Relaxed structures from a DFT study of interstitial H in amorphous In-Ga-Zn oxide (In:Ga:Zn = 4:2:3)

They can include metastable forms and reference structures, such as a clean host or a free molecule. Learned potentials proposed many of the starting structures, and made any amorphous part.

A periodic cell (Ga16HIn32O96Zn24, charge -1), relaxed in r2SCAN:
169
Lattice="12.8314 0 0 0 12.8314 0 0 0 12.8314" pbc="T T T"
Zn 0.672 1.55 0.071
Zn 7.261 9.52 0.144
O 4.814 2.683 0.19
O 5.419 10.383 0.196
O 0.737 12.332 0.22
O 12.379 4.508 0.321
In 6.761 1.739 0.41
O 9.584 12.531 0.445
Zn 4.106 8.964 0.479
O 2.212 9.359 0.482
O 6.334 5.591 0.718
Zn 8.468 6.278 0.71
O 8.692 2.671 0.808
O 2.003 6.52 1.048
O 1.948 2.318 1.136
In 1.749 4.379 1.09
In 3.691 1.098 1.217
O 7.783 7.976 1.162
Zn 5.248 4.131 1.46
O 11.838 7.167 1.479
O 5.787 0.427 1.606
In 10.406 1.584 1.56
Zn 11.344 9.121 1.648
In 1.634 10.985 1.622
O 7.657 10.681 1.737
O 4.691 7.9 2.147
O 9.14 5.12 2.159
Zn 6.396 6.997 2.205
In 5.689 11.256 2.242
O 3.526 11.721 2.186
In 11.364 5.045 2.254
O 3.602 4.498 2.447
Zn 3.507 6.404 2.372
In 9.351 11.649 2.379
O 11.272 12.663 2.401
O 6.535 3.033 2.464
O 0.327 9.504 2.59
Ga 8.34 3.344 2.68
In 0.809 7.392 2.684
O 11.157 3.046 2.872
Zn 8.046 8.962 2.902
O 0.606 5.179 2.987
O 9.971 9.641 2.971
O 8.874 1.494 3.227
O 3.87 1.495 3.34
Zn 5.854 1.412 3.54
O 1.169 11.958 3.552
O 6.141 9.685 3.75
O 7.688 7.107 3.753
O 2.623 7.356 3.928
Ga 12.316 12.657 3.857
Zn 3.486 3.262 4.026
Ga 9.072 5.908 4.035
O 10.879 6.241 3.956
In 4.382 8.595 4.142
O 5.517 12.315 4.237
In 3.336 12.384 4.209
O 8.817 4.045 4.385
O 8.568 11.722 4.365
O 1.631 2.821 4.465
Ga 0.731 4.384 4.63
In 0.575 10.073 4.633
O 0.189 7.917 4.848
O 3 10.175 4.824
In 10.585 2.726 4.909
O 11.595 11.284 4.948
Ga 8.35 0.649 4.976
Zn 9.95 10.108 4.956
O 12.389 1.118 5.154
O 6.936 1.925 5.221
O 5.339 7.086 5.169
In 6.737 10.941 5.412
O 12.014 4.059 5.566
Ga 1.23 1.624 5.787
O 4.091 3.707 5.802
In 11.329 7.014 5.846
O 9.853 1.067 5.92
Zn 7.732 3.58 5.934
Zn 4.998 5.364 5.867
O 2.425 0.219 6.031
O 9.18 6.574 5.961
In 1.851 7.276 5.998
O 8.198 9.391 5.97
O 1.549 5.26 6.065
In 7.21 7.393 6.054
Zn 11.209 12.625 6.45
O 10.957 9.016 6.516
O 6.849 5.116 6.561
Ga 3.4 10.02 6.648
O 0.899 10.338 6.675
O 5.18 10.527 6.72
O 7.405 12.641 6.672
H 3.815 0.604 6.871
O 9.528 3.49 6.928
O 3.437 8.194 6.934
Zn 6.271 1.48 7.014
O 1.166 2.478 7.437
Zn 9.469 5.386 7.441
In 2.826 4.171 7.462
O 4.517 0.792 7.557
In 12.406 4.021 7.618
Zn 9.33 9.426 7.615
Ga 12.461 9.374 7.607
Zn 1.585 12.01 7.614
O 11.414 5.907 7.678
O 0.544 7.788 7.69
O 4.364 5.622 7.838
O 10.071 11.528 7.837
O 12.545 12.736 7.934
O 6.435 7.326 8.15
Ga 8.355 12.131 8.176
O 3.019 10.81 8.264
Ga 4.415 7.418 8.426
O 6.841 2.735 8.486
In 6.396 4.993 8.651
O 7.379 10.648 8.666
In 9.342 2.658 8.787
O 1.184 4.811 8.838
In 5.21 11.086 8.752
O 11.621 2.551 8.899
Ga 3.699 1.425 9.111
O 8.552 4.992 9.108
Ga 0.296 1.363 9.172
O 9.208 8.364 9.23
Ga 11.475 11.733 9.234
O 2.107 0.499 9.272
O 8.393 0.767 9.303
O 3.449 3.218 9.265
In 0.25 6.598 9.321
O 11.849 9.899 9.254
O 4.92 9.035 9.446
O 2.83 7.34 9.624
In 7.098 8.765 9.712
Zn 2.862 9.294 9.676
Ga 6.861 1.583 10.104
O 5.027 1.384 10.356
Zn 1.941 3.823 10.377
In 9.274 6.436 10.404
O 11.646 5.4 10.472
O 12.576 12.728 10.473
O 5.45 5.059 10.559
O 1.633 10.27 10.676
O 10.241 11.605 10.695
O 0.74 2.382 10.836
O 9.811 2.78 10.813
In 10.22 9.491 10.875
O 7.331 7.18 11.086
In 1.779 12.228 11.115
Zn 4.721 3.384 11.194
In 11.744 3.367 11.24
O 0.638 7.434 11.297
O 7.075 2.921 11.417
O 8.132 10.011 11.366
In 5.155 11.909 11.464
O 6.97 0.234 11.669
In 2.645 6.732 11.699
O 10.362 7.649 11.704
Zn 8.519 11.952 11.658
Ga 5.906 6.304 11.845
O 2.64 4.654 11.931
Ga 8.684 3.568 11.98
Zn 0.671 9.325 12.035
O 9.285 5.242 12.179
O 4.505 7.446 12.155
In 11.922 6.445 12.334
O 3.425 12.793 12.256
In 11.513 12.211 12.377
O 11.62 1.623 12.697
O 11.708 10.004 12.675

A periodic cell (Ga16HIn32O96Zn24, charge -1), relaxed in HSE06:
169
Lattice="12.8314 0 0 0 12.8314 0 0 0 12.8314" pbc="T T T"
Zn 0.687 1.511 0.114
Zn 7.266 9.525 0.143
O 4.844 2.689 0.161
O 5.428 10.407 0.197
O 0.738 12.307 0.224
In 6.785 1.743 0.387
O 12.346 4.505 0.379
O 9.611 12.526 0.448
Zn 4.119 8.994 0.503
O 2.227 9.389 0.489
O 6.313 5.617 0.705
Zn 8.424 6.235 0.732
O 8.712 2.673 0.771
O 1.967 2.331 1.13
In 1.726 4.383 1.117
O 1.984 6.521 1.123
In 3.713 1.12 1.201
O 7.786 7.974 1.157
Zn 5.25 4.132 1.445
O 11.819 7.154 1.467
O 5.79 0.436 1.572
In 10.402 1.573 1.56
Zn 11.346 9.115 1.648
In 1.644 10.982 1.644
O 7.657 10.697 1.736
O 9.128 5.099 2.163
Zn 6.381 7.024 2.198
O 4.667 7.894 2.164
In 5.699 11.277 2.237
O 3.53 11.721 2.194
In 11.345 5.034 2.27
O 6.55 3.034 2.427
O 3.609 4.497 2.446
Zn 3.477 6.4 2.44
In 9.346 11.658 2.379
O 11.255 12.675 2.431
O 0.332 9.482 2.6
Ga 8.352 3.322 2.672
In 0.768 7.373 2.717
O 11.089 3.042 2.892
Zn 8.048 8.965 2.889
O 0.583 5.162 3.01
O 9.965 9.654 2.962
O 8.818 1.455 3.173
O 3.882 1.489 3.321
Zn 5.867 1.413 3.51
O 1.162 11.928 3.554
O 7.673 7.103 3.742
O 6.126 9.7 3.739
Ga 12.318 12.643 3.868
Zn 3.489 3.25 4.023
Ga 9.04 5.894 4.042
O 10.853 6.203 3.971
O 2.599 7.38 3.958
In 4.375 8.61 4.136
O 5.516 12.313 4.222
In 3.344 12.385 4.2
O 8.8 4.026 4.386
O 8.556 11.717 4.357
O 1.641 2.807 4.468
Ga 0.739 4.364 4.647
In 0.557 10.053 4.635
O 3.014 10.171 4.833
Ga 8.346 0.648 4.95
In 10.579 2.753 4.94
O 0.159 7.896 4.857
Zn 9.938 10.117 4.944
O 11.596 11.269 4.95
O 12.41 1.092 5.163
O 6.928 1.911 5.205
O 5.329 7.129 5.192
In 6.722 10.945 5.405
O 12.052 3.997 5.6
Ga 1.234 1.62 5.794
O 4.102 3.73 5.793
O 9.863 1.062 5.863
Zn 7.699 3.573 5.935
Zn 4.995 5.397 5.884
O 9.138 6.568 5.948
In 11.295 6.987 5.853
O 2.43 0.207 6.013
In 1.816 7.267 6.004
O 8.179 9.405 5.978
O 1.577 5.251 6.052
In 7.199 7.411 6.063
Zn 11.214 12.627 6.444
O 10.949 8.991 6.505
O 6.835 5.122 6.566
Ga 3.416 9.994 6.646
O 0.876 10.289 6.668
O 5.184 10.521 6.732
O 7.407 12.64 6.657
H 3.793 0.578 6.878
O 9.466 3.454 6.939
Zn 6.251 1.464 6.996
O 3.389 8.177 6.965
O 1.206 2.472 7.44
Zn 9.442 5.359 7.431
In 2.859 4.142 7.454
O 4.499 0.77 7.553
O 11.355 5.855 7.618
Ga 12.446 9.325 7.606
Zn 9.348 9.435 7.596
Zn 1.57 11.982 7.582
In 12.46 4.079 7.653
O 0.505 7.729 7.704
O 10.057 11.534 7.835
O 4.366 5.623 7.867
O 12.551 12.721 7.936
O 6.416 7.363 8.137
O 3 10.796 8.24
Ga 8.345 12.14 8.165
Ga 4.411 7.418 8.416
O 6.765 2.733 8.466
In 6.388 4.965 8.641
O 7.312 10.726 8.719
O 11.66 2.536 8.831
In 9.468 2.612 8.78
O 1.277 4.809 8.793
In 5.154 11.106 8.759
Ga 3.707 1.411 9.114
O 8.517 5.045 9.112
Ga 0.322 1.36 9.16
O 9.144 8.418 9.218
O 11.832 9.896 9.233
Ga 11.486 11.728 9.228
O 2.119 0.487 9.277
O 8.42 0.806 9.262
O 3.479 3.203 9.28
In 0.567 6.642 9.426
O 4.873 9.023 9.436
O 2.759 7.328 9.677
In 7.061 8.821 9.681
Zn 2.859 9.304 9.696
Ga 6.884 1.595 10.063
O 5.055 1.362 10.34
Zn 1.968 3.822 10.382
In 9.136 6.513 10.395
O 11.962 5.341 10.5
O 12.585 12.724 10.471
O 5.478 5.06 10.562
O 1.632 10.289 10.684
O 10.255 11.608 10.686
O 0.763 2.366 10.819
O 9.895 2.848 10.791
In 10.217 9.498 10.854
Zn 4.805 3.346 11.146
O 7.259 7.266 11.087
In 1.785 12.237 11.114
In 11.822 3.376 11.294
O 7.122 2.909 11.387
O 0.662 7.489 11.403
O 8.156 10.014 11.377
In 5.157 11.935 11.467
O 10.424 7.619 11.556
O 6.985 0.238 11.652
Zn 8.528 11.943 11.676
Ga 5.876 6.326 11.838
In 2.619 6.769 11.833
Ga 8.722 3.577 11.948
O 2.534 4.707 11.96
O 9.246 5.279 12.136
Zn 0.665 9.373 12.062
O 4.485 7.47 12.162
In 11.921 6.429 12.315
O 3.424 12.814 12.254
In 11.519 12.208 12.362
O 11.64 1.616 12.721
O 11.682 10.012 12.674
